Relaxed crystal structures

Ba2AsI (R-3m), relaxed in PBE:
{"group": "R-3m", "cell": {"a": 4.847, "c": 25.132}, "sites": [["Ba", "6c", 0, 0, 0.2657], ["As", "3a", 0, 0, 0], ["I", "3b", 0, 0, 0.5]]}

Cu2CdI4 (I-42m), relaxed in PBE:
{"group": "I-42m", "cell": {"a": 6.188, "c": 12.653}, "sites": [["Cd", "2a", 0, 0, 0], ["Cu", "4d", 0, 0.5, 0.25], ["I", "8i", 0.2623, 0.2623, 0.1332]]}

K4CdAs2 (R-3m), relaxed in PBE:
{"group": "R-3m", "cell": {"a": 5.84, "c": 28.112}, "sites": [["Cd", "3a", 0, 0, 0], ["As", "6c", 0, 0, 0.0894], ["K", "6c", 0, 0, 0.2081], ["K", "6c", 0, 0, 0.3921]]}
